Relaxed surfaces of K2Si7As6 (C2/m)

Miller indices refer to the conventional cell with roughly a = 28.9 Å, b = 3.7 Å, c = 18.8 Å, beta = 129.7°. A slab's termination, or an adsorbate's site, needn't be the most stable one. Unless it was free, the lattice is the bulk crystal's, which may come from another functional.

A (001) slab (12 As, 4 K and 14 Si atoms), relaxed in r2SCAN+rVV10:
30
Lattice="3.6884 0 0 -1.8442 14.3512 0 0 0 27.9161" pbc="T T F"
As 1.844 6.372 8.051
K 1.844 14.048 8.142
As 0 2.868 8.417
Si 1.844 4.137 9.011
As 1.844 10.625 9.149
Si 0 7.086 9.371
Si 0 9.367 9.97
As 0 13.557 10.884
Si 1.844 12.129 11.027
As 1.844 4.449 11.412
Si 0 5.92 11.435
K 0 1.757 11.86
Si 0 9.527 12.359
As 1.844 10.863 13.047
Si 0 7.36 13.285
Si 1.844 6.991 14.631
As 0 3.488 14.869
Si 1.844 4.824 15.557
K 1.844 12.594 16.057
Si 1.844 8.431 16.481
As 0 9.902 16.505
Si 0 2.222 16.889
As 1.844 0.794 17.032
Si 1.844 4.984 17.946
Si 1.844 7.266 18.545
As 0 3.726 18.767
Si 0 10.214 18.905
As 1.844 11.483 19.499
K 0 0.304 19.774
As 0 7.979 19.865

A (100) slab (24 As, 8 K and 28 Si atoms), relaxed in r2SCAN+rVV10 with the first 12 atoms held:
60
Lattice="3.6884 0 0 0 18.2556 0 0 0 41.1339" pbc="T T F"
K 0 0.337 17.92
As 0 3.835 18.387
Si 1.844 7.184 18.969
As 1.844 16.253 19.262
As 0 7.153 20.46
Si 0 15.574 20.52
Si 0 4.755 20.614
As 0 13.177 20.674
As 1.844 4.077 21.872
Si 1.844 13.146 22.165
As 0 16.495 22.747
K 0 1.737 23.213
As 0 6.73 7.941
Si 1.844 5.827 9.07
As 1.844 3.411 9.156
K 1.844 9.078 9.397
Si 0 3.365 10.66
As 1.844 6.633 11.356
As 1.844 0.048 12.025
Si 0 5.325 12.008
Si 0 1.545 12.159
K 1.844 14.855 12.893
As 0 8.96 13.995
Si 0 2.512 14.338
Si 0 4.848 14.301
Si 1.844 17.836 14.398
As 1.844 12.338 14.8
As 0 16.548 15.04
Si 1.844 8.073 15.216
Si 0 10.991 15.279
Si 1.844 5.718 15.391
As 1.844 1.665 15.546
K 0 13.975 17.289
Si 1.844 8.967 17.423
As 0 10.445 17.635
Si 1.844 5.17 17.694
Si 1.844 15.159 23.44
As 0 9.885 23.499
Si 1.844 11.362 23.71
K 0 6.354 23.845
As 1.844 0.409 25.588
Si 1.844 14.612 25.743
Si 0 9.339 25.854
Si 1.844 12.257 25.918
As 0 3.782 26.094
As 1.844 7.992 26.334
Si 1.844 2.494 26.736
Si 0 15.482 26.833
Si 0 17.817 26.796
As 0 11.37 27.139
K 1.844 5.475 28.241
Si 0 0.529 28.975
As 1.844 2.026 29.109
Si 0 15.005 29.126
As 1.844 13.696 29.778
Si 0 16.965 30.474
K 1.844 11.252 31.737
As 1.844 16.919 31.978
Si 1.844 14.503 32.064
As 0 13.6 33.193
